Relaxed structures from a DFT study of interstitial H near the interface of amorphous ZrO2 on amorphous Al2O3

They can include metastable forms and reference structures, such as a clean host or a free molecule. Learned potentials proposed many of the starting structures, and made any amorphous part.

A periodic cell (Al52HO158Zr40, charge +1), relaxed in r2SCAN:
251
Lattice="11 0 0 0 11 0 0 0 23.5601" pbc="T T T"
O 0.705 4.499 0.136
Al 3.292 7.124 0.09
Zr 0.027 6.546 0.2
Zr 4.623 2.248 0.429
Zr 1.111 9.467 0.406
O 9.604 3.093 0.503
O 3.733 5.393 0.543
O 7.098 7.235 0.509
O 2.307 0.144 0.581
Zr 8.121 1.787 0.829
O 10.096 8.286 1.063
Zr 8.031 8.909 1.064
Zr 4.483 9.976 1.056
O 1.669 7.545 1.271
O 4.383 7.759 1.425
O 8.615 10.928 1.375
O 7.433 4.962 1.606
O 0.842 1.934 1.664
O 6.316 9.818 1.769
Zr 5.346 5.779 1.896
O 4.336 1.063 1.997
O 4.996 3.657 2.005
O 10.212 5.852 2.111
Zr 10.995 3.789 2.166
O 0.762 9.806 2.404
O 6.956 1.597 2.584
O 3.329 9.86 2.719
Zr 2.087 0.595 2.773
O 1.612 4.319 3.062
Zr 10.631 8.055 3.075
O 8.491 8.939 3.12
Zr 2.967 7.92 3.262
Zr 8.28 5.33 3.417
O 3.931 6.132 3.379
O 6.641 6.695 3.374
Zr 7.411 10.77 3.477
Zr 5.181 2.374 3.594
O 9.485 3.589 3.576
O 1.241 7.055 3.909
O 3.297 1.591 4.123
O 9.076 0.73 4.193
O 6.933 3.909 4.222
O 9.38 6.952 4.399
O 0.98 0.745 4.473
O 6.035 9.552 4.462
Zr 2.646 4.99 4.612
O 4.393 3.904 4.694
Zr 7.446 7.941 4.88
Zr 8.35 2.493 5.028
O 10.894 8.963 4.975
O 6.491 1.413 5.133
O 3.418 8.373 5.173
Zr 10.406 10.837 5.526
O 1.793 3.399 5.641
O 8.451 9.678 5.64
O 7.51 5.969 5.698
Zr 2.339 1.415 5.984
Zr 5.804 4.754 5.983
Zr 10.878 7.149 6.08
O 1.577 5.923 6.165
Zr 4.763 9.446 6.157
O 4.154 0.417 6.288
O 10.036 1.971 6.282
O 10.169 5.171 6.291
O 4.137 5.905 6.447
O 7.703 3.45 6.722
O 6.495 8.307 6.669
O 1.3 10.867 6.783
O 4.852 3.255 7.186
Zr 0.72 4.133 7.212
Zr 5.751 1.42 7.432
Zr 8.473 5.248 7.542
O 1.088 8.1 7.452
O 7.78 0.812 7.638
O 9.358 7.33 7.649
Zr 7.808 9.699 7.581
O 9.92 10.464 7.584
Zr 2.861 6.914 7.673
O 1.567 2.337 7.914
O 5.819 10.361 7.936
O 6.406 5.308 7.967
O 3.746 8.752 7.976
Zr 9.541 1.632 8.252
O 9.996 3.754 8.442
O 1.509 5.476 8.546
Zr 0.74 9.88 8.457
O 3.973 1.012 8.88
Zr 5.085 4.229 9.027
O 6.169 2.427 9.222
O 4.079 6.073 9.434
O 0.005 0.771 9.519
O 8.385 9.296 9.504
Zr 4.304 10.059 9.544
O 8.567 5.602 9.577
Zr 2.239 1.788 9.78
O 3.202 3.659 9.756
O 2.181 10.437 9.841
Zr 9.453 7.46 9.918
O 0.051 8.716 10.044
O 8.912 2.188 10.13
O 5.777 8.507 10.173
O 2.28 7.429 10.303
Zr 2.126 5.345 10.481
Zr 9.59 4.085 10.624
O 0.818 3.742 10.654
O 5.824 10.968 10.691
Zr 5.632 1.907 11.113
O 5.582 4.062 11.071
O 10.62 6.078 11.117
Zr 4.466 7.289 11.097
Zr 7.276 9.627 11.198
Zr 10.164 0.897 11.448
O 3.704 1.639 11.445
O 3.673 9.141 11.474
O 8.44 7.854 11.612
Zr 1.557 8.968 11.562
O 1.275 1.466 11.779
O 8.208 0.351 11.947
O 8.227 4.497 12.178
O 3.214 5.933 12.218
O 6.147 6.57 12.225
O 10.158 2.784 12.258
Al 6.494 4.839 12.297
O 10.942 10.136 12.266
Al 0.874 3.204 12.381
Al 2.752 1.252 12.904
O 6.483 2.132 12.947
Al 10.753 6.294 12.888
Al 7.529 7.356 13.123
O 1.095 7.488 13.059
O 6.944 9.103 13.178
O 0.67 4.805 13.252
O 2.117 10.496 13.39
Al 8.114 1.356 13.523
O 2.221 2.92 13.557
O 9.09 6.352 13.742
O 4.265 0.642 13.796
O 9.847 0.815 13.805
Al 2.691 6.603 13.817
Al 0.345 10.766 13.971
Al 8.373 4.546 14.135
O 6.583 4.606 14.061
O 3.536 8.189 14.141
Al 5.629 1.534 14.397
Al 3.583 10.02 14.409
O 8.638 2.825 14.497
O 7.031 0.467 14.724
O 4.343 5.84 14.683
Al 6.848 9.698 14.843
Al 1.53 4.093 14.859
O 6.722 7.287 14.902
O 0.86 1.188 15.086
Al 10.22 2.108 15.113
H 10.655 8.778 15.139
Al 4.87 7.512 15.178
Al 5.366 4.591 15.321
O 1.921 5.841 15.296
O 10.728 9.727 15.292
O 10.844 3.802 15.525
O 5.178 9.48 15.454
O 5.217 2.779 15.6
O 8.224 9.128 15.798
O 3.096 10.817 15.935
O 8.398 5.164 15.971
Al 8.141 7.272 16.054
Al 2.194 1.327 16.22
O 2.395 3.183 16.178
O 9.666 1.138 16.501
O 9.881 7.035 16.491
Al 10.206 5.122 16.612
Al 9.35 10.309 16.567
O 4.203 7.337 16.85
Al 2.282 6.287 17.021
O 5.826 4.876 17.077
Al 4.353 10.295 17.153
Al 5.515 2.366 17.363
Al 7.606 4.627 17.497
O 5.344 0.686 17.551
O 7.254 2.822 17.561
O 0.642 5.564 17.59
O 7.282 7.171 17.638
O 1.522 7.834 17.575
Al 8.526 1.609 17.736
Al 10.725 7.806 17.823
O 8.015 10.938 17.784
O 2.514 1.513 17.927
O 10.273 9.57 17.898
Al 2.571 3.339 17.963
Al 5.538 7.597 17.976
O 9.599 4.297 18.111
O 3.15 5.144 18.101
O 5.497 9.306 18.178
O 2.997 10.067 18.374
O 4.403 3.139 18.595
Al 4.87 4.96 18.651
Al 6.813 10.268 18.845
Al 2.188 8.684 18.933
O 1.181 3.461 19.126
Al 0.195 4.911 19.224
O 7.67 5.166 19.218
O 9.136 2.013 19.318
O 9.806 7.162 19.349
Al 2.711 0.484 19.439
O 5.282 6.573 19.354
Al 7.96 7.024 19.378
Al 10.669 10.374 19.451
O 0.872 0.593 19.726
Al 8.796 3.807 19.747
O 7.616 8.876 19.661
O 0.683 8.972 19.858
O 1.051 6.19 20.206
O 3.028 7.895 20.216
O 6.669 0.415 20.268
Al 1.007 2.241 20.401
O 5.335 4.429 20.444
O 2.756 1.964 20.482
Al 3.968 3.198 20.598
O 9.442 10.775 20.608
Al 8.236 1.256 20.709
O 10.217 4.279 20.714
Al 0.019 7.548 20.653
O 3.744 10.597 20.755
O 7.803 3.029 21.01
Al 2.674 6.284 21.019
O 7.303 6.966 21.115
Al 5.735 6.083 21.172
O 2.955 4.507 21.339
Al 7.245 8.711 21.381
Al 3.97 8.849 21.422
Al 5.26 0.271 21.455
O 5.056 2.218 21.605
O 5.66 9.353 21.723
Al 6.373 3.454 21.851
O 4.336 6.936 21.949
O 0.414 2.408 22.078
O 0.013 8.046 22.319
Al 9.488 10.641 22.369
O 8.417 1.022 22.486
Al 10.32 3.857 22.547
O 6.407 5.075 22.568
O 8.385 9.282 22.594
O 1.941 6.349 22.663
O 9.402 5.5 22.935
Al 2.469 4.534 23.124
O 3.103 8.915 23.057
O 0.048 10.959 23.078
O 5.083 0.347 23.232
O 2.735 2.761 23.429
Al 1.242 1.523 23.493
O 6.567 2.713 23.51
Al 7.743 5.687 23.546

A periodic cell (Al52HO158Zr40, net moment 1 μB), relaxed in r2SCAN:
251
Lattice="11 0 0 0 11 0 0 0 23.5601" pbc="T T T"
Al 7.721 5.653 0.04
O 0.692 4.499 0.095
Al 3.277 7.119 0.118
Zr 0.011 6.554 0.157
Zr 1.108 9.451 0.389
Zr 4.6 2.223 0.453
O 9.592 3.087 0.46
O 7.084 7.223 0.524
O 2.302 0.133 0.578
O 3.722 5.393 0.559
Zr 8.133 1.784 0.875
O 10.093 8.295 1.03
Zr 8.024 8.893 1.072
Zr 4.471 9.959 1.09
O 1.665 7.543 1.286
O 8.583 10.923 1.441
O 4.369 7.754 1.453
O 0.826 1.919 1.633
O 7.39 4.924 1.645
O 6.309 9.797 1.776
Zr 5.367 5.752 1.921
O 4.33 1.031 2.013
O 4.947 3.629 2.015
Zr 10.964 3.796 2.095
O 10.274 5.89 2.11
O 0.736 9.8 2.388
O 6.947 1.593 2.636
Zr 2.049 0.585 2.754
O 3.304 9.845 2.752
O 1.595 4.275 3.043
Zr 10.611 8.021 3.043
O 8.493 8.903 3.117
Zr 2.959 7.902 3.283
O 9.436 3.438 3.369
O 3.911 6.114 3.398
O 6.604 6.696 3.401
Zr 8.308 5.276 3.525
Zr 7.436 10.76 3.485
Zr 5.162 2.371 3.614
O 1.229 7.045 3.938
O 3.261 1.583 4.107
O 9.084 0.745 4.154
O 6.785 3.888 4.209
O 9.385 6.946 4.428
O 6.006 9.542 4.447
O 0.955 0.753 4.455
Zr 2.598 4.959 4.567
O 4.313 3.865 4.744
Zr 7.42 7.915 4.853
Zr 8.329 2.558 4.969
O 10.872 8.967 4.959
O 6.455 1.433 5.201
O 3.402 8.339 5.227
Zr 10.376 10.854 5.474
O 1.718 3.393 5.639
O 8.4 9.727 5.596
O 7.498 5.945 5.696
Zr 2.327 1.435 5.952
Zr 5.789 4.716 5.976
Zr 10.894 7.154 6.049
Zr 4.767 9.467 6.129
O 1.59 5.911 6.164
O 4.141 0.434 6.286
O 9.999 1.967 6.272
O 10.183 5.176 6.301
O 4.169 5.91 6.47
O 7.638 3.449 6.732
O 6.492 8.305 6.657
O 1.307 10.889 6.76
O 4.813 3.275 7.227
Zr 0.73 4.153 7.233
Zr 5.776 1.452 7.389
O 1.099 8.107 7.43
Zr 8.464 5.229 7.523
O 9.917 10.448 7.539
Zr 2.898 6.923 7.604
O 9.358 7.345 7.64
Zr 7.812 9.688 7.55
O 7.777 0.796 7.692
O 1.578 2.356 7.929
O 5.82 10.371 7.899
O 6.41 5.326 7.993
O 3.752 8.758 7.99
Zr 9.538 1.619 8.227
O 9.994 3.737 8.426
Zr 0.735 9.888 8.389
O 1.528 5.531 8.567
O 3.989 1.023 8.881
Zr 5.088 4.264 9.041
O 6.18 2.469 9.211
O 10.99 0.739 9.496
O 4.045 6.127 9.468
O 8.413 9.287 9.483
Zr 4.356 10.075 9.508
O 8.625 5.592 9.569
Zr 2.292 1.819 9.764
O 3.195 3.688 9.804
O 2.196 10.422 9.821
Zr 9.502 7.463 9.882
O 0.083 8.745 10.013
O 8.921 2.183 10.129
O 5.802 8.487 10.173
Zr 2.086 5.363 10.508
O 2.262 7.444 10.527
Zr 9.596 4.046 10.607
O 5.902 10.982 10.63
O 0.788 3.732 10.655
Zr 5.699 1.913 11.101
O 5.603 4.072 11.084
O 10.701 6.093 11.101
Zr 4.464 7.317 11.13
Zr 7.31 9.611 11.166
Zr 10.203 0.84 11.421
O 3.776 1.637 11.454
Zr 1.633 9.129 11.462
O 3.751 9.217 11.451
O 8.484 7.838 11.589
O 1.334 1.449 11.715
O 8.259 0.326 11.948
O 8.26 4.465 12.157
O 6.172 6.581 12.241
O 10.176 2.672 12.293
Al 6.535 4.85 12.292
O 3.229 5.883 12.263
O 10.975 10.13 12.283
Al 0.871 3.157 12.37
Al 2.793 1.239 12.886
Al 10.725 6.238 12.87
O 6.517 2.097 12.956
Al 7.58 7.358 13.111
O 0.655 4.766 13.23
O 0.993 7.52 13.2
O 7.002 9.107 13.154
O 2.166 10.508 13.348
Al 8.148 1.306 13.531
O 2.181 2.856 13.575
O 9.096 6.308 13.704
O 4.275 0.659 13.843
Al 2.899 6.501 13.892
O 9.809 0.65 13.967
H 0.711 8.142 13.964
Al 8.412 4.53 14.144
O 6.631 4.624 14.055
O 3.581 8.171 14.123
Al 0.369 10.646 14.053
Al 5.658 1.535 14.423
Al 3.602 10.019 14.412
O 8.665 2.801 14.466
O 4.447 5.885 14.711
O 7.052 0.452 14.75
Al 6.887 9.677 14.821
Al 1.508 4.037 14.864
O 6.819 7.37 14.922
O 0.272 9.204 15.049
Al 10.209 2.067 15.141
O 0.819 1.101 15.179
Al 4.956 7.577 15.212
Al 5.445 4.615 15.343
O 1.984 5.771 15.267
O 5.214 9.492 15.421
O 10.823 3.785 15.519
O 5.243 2.828 15.579
O 8.294 9.209 15.826
O 3.067 10.747 15.948
O 8.413 5.199 15.977
Al 8.223 7.292 16.105
O 2.382 3.142 16.184
Al 2.198 1.282 16.252
O 9.983 7.063 16.401
O 9.544 1.237 16.564
Al 10.214 5.148 16.625
Al 0.102 8.437 16.596
Al 9.092 10.5 16.707
O 4.349 7.409 16.861
Al 2.214 6.199 17.017
O 5.849 4.918 17.085
Al 4.342 10.27 17.18
O 1.626 7.867 17.348
O 5.258 0.726 17.421
Al 5.466 2.395 17.351
Al 7.628 4.662 17.534
O 7.193 2.863 17.591
O 0.682 5.453 17.55
O 10.407 9.785 17.637
O 7.366 7.173 17.687
Al 8.478 1.73 17.839
O 7.951 0.035 17.944
O 2.485 1.507 17.953
Al 2.518 3.349 17.982
Al 5.619 7.625 18.028
O 9.521 4.327 18.105
O 3.175 5.156 18.077
O 5.547 9.353 18.227
O 2.972 10.037 18.395
O 4.382 3.154 18.599
Al 4.883 4.973 18.66
Al 2.126 8.621 18.87
Al 6.846 10.223 19.012
O 1.128 3.512 19.14
Al 0.127 5.029 19.243
O 7.583 5.12 19.27
O 9.128 2.075 19.392
O 5.287 6.581 19.376
Al 10.674 10.373 19.364
Al 2.68 0.469 19.46
Al 7.997 6.943 19.477
O 9.728 6.816 19.644
O 0.848 0.598 19.729
O 7.669 8.83 19.732
O 0.615 8.949 19.744
Al 8.77 3.855 19.821
O 1.121 6.225 20.161
O 3.01 7.921 20.195
O 6.666 0.437 20.335
Al 0.976 2.266 20.387
O 2.728 1.976 20.474
O 5.314 4.421 20.468
O 9.435 10.769 20.545
Al 3.945 3.202 20.612
Al 10.993 7.534 20.586
O 10.221 4.271 20.742
Al 8.243 1.28 20.77
O 3.729 10.614 20.77
Al 2.677 6.305 21.028
O 7.802 3.044 21.093
Al 5.699 6.058 21.21
O 7.247 6.929 21.181
O 2.947 4.516 21.35
Al 7.231 8.655 21.445
Al 3.946 8.855 21.413
Al 5.237 0.275 21.487
O 5.027 2.214 21.631
O 5.649 9.346 21.691
Al 6.347 3.44 21.901
O 4.306 6.94 21.948
O 0.406 2.391 22.071
O 0.05 8.067 22.276
Al 9.518 10.599 22.308
O 8.465 0.987 22.517
Al 10.315 3.849 22.532
O 6.355 5.051 22.63
O 8.388 9.275 22.604
O 1.934 6.353 22.672
O 9.375 5.5 22.964
O 0.058 10.939 23.046
Al 2.467 4.535 23.126
O 3.105 8.909 23.065
O 5.064 0.318 23.251
O 2.727 2.756 23.428
Al 1.236 1.509 23.472
O 6.558 2.654 23.539

A periodic cell (Al52HO158Zr40, net moment 1 μB), relaxed in r2SCAN:
251
Lattice="11 0 0 0 11 0 0 0 23.5601" pbc="T T T"
O 0.69 4.497 0.104
Zr 0.013 6.564 0.135
Al 3.248 7.13 0.104
Zr 4.614 2.23 0.44
O 6.958 7.25 0.405
Zr 1.113 9.461 0.393
O 9.595 3.078 0.504
O 2.317 0.149 0.579
O 3.705 5.41 0.554
Zr 8.14 1.737 0.821
O 10.151 8.341 0.988
Zr 8.033 8.783 1.141
Zr 4.485 9.953 1.073
O 1.679 7.533 1.266
O 4.355 7.77 1.428
O 7.41 5.014 1.529
O 8.566 10.896 1.452
O 0.829 1.921 1.641
O 6.302 9.779 1.783
Zr 5.349 5.812 1.867
O 4.366 1.055 2.012
O 4.992 3.67 1.984
Zr 10.994 3.792 2.129
O 10.272 5.846 2.084
O 0.773 9.813 2.386
O 6.987 1.655 2.604
O 3.332 9.862 2.75
Zr 2.075 0.591 2.753
O 1.644 4.28 3.022
Zr 10.553 8.037 3.024
O 8.528 9.022 3.191
Zr 8.345 5.418 3.279
O 6.655 6.753 3.349
Zr 2.916 7.928 3.271
O 3.918 6.162 3.374
Zr 7.41 10.789 3.416
O 9.495 3.613 3.535
Zr 5.188 2.413 3.587
O 1.207 7.027 3.948
O 3.288 1.623 4.101
O 9.037 0.753 4.232
O 6.946 3.989 4.19
O 0.967 0.768 4.448
O 9.389 6.96 4.421
O 6.048 9.598 4.481
Zr 2.644 4.977 4.553
O 4.404 3.932 4.702
Zr 7.456 7.958 4.892
Zr 8.352 2.562 4.985
O 10.924 8.984 4.951
O 6.45 1.528 5.181
O 3.408 8.365 5.202
Zr 10.399 10.839 5.493
O 1.774 3.413 5.626
O 8.487 9.647 5.687
O 7.501 6.04 5.766
Zr 2.339 1.444 5.944
Zr 5.866 4.755 5.971
Zr 10.964 7.159 6.001
Zr 4.769 9.476 6.134
O 1.646 5.913 6.159
O 4.153 0.446 6.281
O 10.047 2.007 6.267
O 10.215 5.205 6.301
O 4.227 5.937 6.479
O 7.718 3.506 6.695
O 6.486 8.345 6.68
O 1.323 10.888 6.75
O 4.852 3.294 7.2
Zr 0.752 4.162 7.215
Zr 5.771 1.461 7.388
O 1.122 8.107 7.42
Zr 8.507 5.305 7.546
O 7.796 0.83 7.627
Zr 2.93 6.921 7.615
Zr 7.818 9.712 7.585
O 9.945 10.487 7.568
O 9.389 7.343 7.687
O 1.599 2.364 7.91
O 5.826 10.399 7.918
O 6.453 5.314 8.017
O 3.76 8.771 7.99
Zr 9.564 1.643 8.216
O 10.027 3.761 8.435
Zr 0.76 9.889 8.389
O 1.549 5.529 8.56
O 3.989 1.033 8.88
Zr 5.103 4.264 9.027
O 6.184 2.461 9.202
O 0.031 0.773 9.493
O 4.064 6.128 9.461
O 8.437 9.311 9.505
Zr 4.365 10.087 9.515
O 8.636 5.604 9.598
Zr 2.285 1.825 9.763
O 3.208 3.688 9.796
O 2.209 10.425 9.826
Zr 9.524 7.472 9.895
O 0.106 8.754 10.01
O 8.93 2.183 10.112
O 5.812 8.492 10.168
Zr 2.101 5.36 10.503
O 2.282 7.445 10.52
Zr 9.611 4.045 10.603
O 5.906 10.986 10.643
O 0.81 3.726 10.658
Zr 5.689 1.919 11.099
O 5.615 4.073 11.074
O 10.726 6.092 11.102
Zr 4.476 7.32 11.127
Zr 7.315 9.612 11.179
Zr 10.212 0.837 11.411
O 3.77 1.635 11.454
Zr 1.646 9.127 11.464
O 3.764 9.217 11.458
O 8.497 7.845 11.602
O 1.334 1.441 11.722
O 8.265 0.328 11.941
O 8.271 4.459 12.153
O 6.183 6.582 12.234
O 10.179 2.669 12.28
Al 6.548 4.853 12.279
O 3.236 5.879 12.258
O 10.979 10.123 12.275
Al 0.876 3.15 12.372
Al 2.793 1.231 12.888
Al 10.735 6.229 12.873
O 6.511 2.087 12.951
Al 7.588 7.354 13.115
O 0.655 4.754 13.235
O 1.008 7.508 13.203
O 7.001 9.101 13.161
O 2.166 10.497 13.343
Al 8.148 1.302 13.523
O 2.182 2.846 13.578
O 9.104 6.298 13.704
O 4.271 0.651 13.848
Al 2.899 6.494 13.889
O 9.811 0.646 13.954
O 6.639 4.627 14.042
H 0.721 8.134 13.964
Al 0.366 10.636 14.046
Al 8.417 4.522 14.133
O 3.584 8.163 14.122
Al 5.656 1.525 14.426
Al 3.599 10.007 14.409
O 8.665 2.793 14.459
O 7.056 0.447 14.745
O 4.448 5.883 14.71
Al 6.887 9.675 14.823
Al 1.508 4.019 14.865
O 6.822 7.353 14.922
O 0.266 9.19 15.035
Al 10.203 2.051 15.142
O 0.812 1.084 15.182
Al 4.96 7.571 15.212
Al 5.455 4.617 15.33
O 1.986 5.753 15.264
O 5.216 9.484 15.419
O 10.822 3.767 15.52
O 5.247 2.838 15.558
O 8.291 9.194 15.824
O 3.05 10.715 15.945
O 8.41 5.183 15.977
Al 8.222 7.276 16.107
O 2.38 3.121 16.183
Al 2.194 1.257 16.251
O 9.983 7.047 16.394
O 9.519 1.215 16.555
Al 10.206 5.128 16.62
Al 0.101 8.423 16.582
Al 9.087 10.478 16.709
O 4.37 7.413 16.865
Al 2.195 6.176 17.012
O 5.853 4.905 17.08
Al 4.349 10.254 17.166
O 5.243 0.727 17.334
Al 5.455 2.393 17.325
O 1.628 7.851 17.327
Al 7.628 4.637 17.534
O 0.67 5.434 17.547
O 7.184 2.841 17.596
O 10.41 9.77 17.627
O 7.376 7.167 17.696
Al 8.459 1.697 17.84
O 2.463 1.485 17.954
Al 2.509 3.327 17.976
Al 5.635 7.628 18.032
O 7.952 10.994 17.964
O 9.516 4.298 18.101
O 3.167 5.149 18.071
O 5.562 9.358 18.236
O 2.981 10.026 18.389
O 4.362 3.134 18.571
Al 4.874 4.962 18.64
Al 2.133 8.607 18.846
O 1.122 3.497 19.138
Al 6.876 10.168 19.055
Al 0.116 5.011 19.24
O 7.585 5.092 19.273
O 9.136 2.038 19.385
O 5.302 6.57 19.372
Al 10.675 10.351 19.357
Al 2.669 0.454 19.459
Al 7.993 6.906 19.495
O 9.728 6.776 19.631
O 0.837 0.581 19.74
O 0.619 8.926 19.717
Al 8.775 3.821 19.814
O 7.648 8.764 19.79
O 1.121 6.205 20.144
O 3.01 7.904 20.172
O 6.671 0.412 20.338
Al 0.961 2.256 20.391
O 5.299 4.396 20.423
O 2.714 1.963 20.473
O 9.428 10.711 20.54
Al 3.93 3.187 20.597
Al 10.992 7.514 20.558
O 10.22 4.239 20.745
Al 8.257 1.24 20.761
O 3.725 10.603 20.763
Al 2.67 6.293 21.012
O 7.804 3.008 21.081
Al 5.666 6.028 21.183
O 7.255 6.857 21.227
O 2.948 4.507 21.348
Al 3.935 8.843 21.397
Al 5.235 0.255 21.48
Al 7.211 8.59 21.519
O 5.016 2.196 21.608
O 5.636 9.325 21.69
Al 6.34 3.403 21.868
O 4.29 6.927 21.93
O 0.404 2.387 22.084
O 0.03 8.051 22.239
Al 9.519 10.527 22.309
O 8.488 0.944 22.497
Al 10.31 3.842 22.552
O 6.288 5.006 22.599
O 8.381 9.227 22.647
O 1.919 6.347 22.652
O 9.367 5.503 22.937
O 3.091 8.91 23.043
O 0.057 10.927 23.038
Al 2.46 4.534 23.122
O 5.077 0.319 23.243
O 2.733 2.761 23.434
Al 7.673 5.72 23.443
Al 1.243 1.511 23.476
O 6.569 2.633 23.507
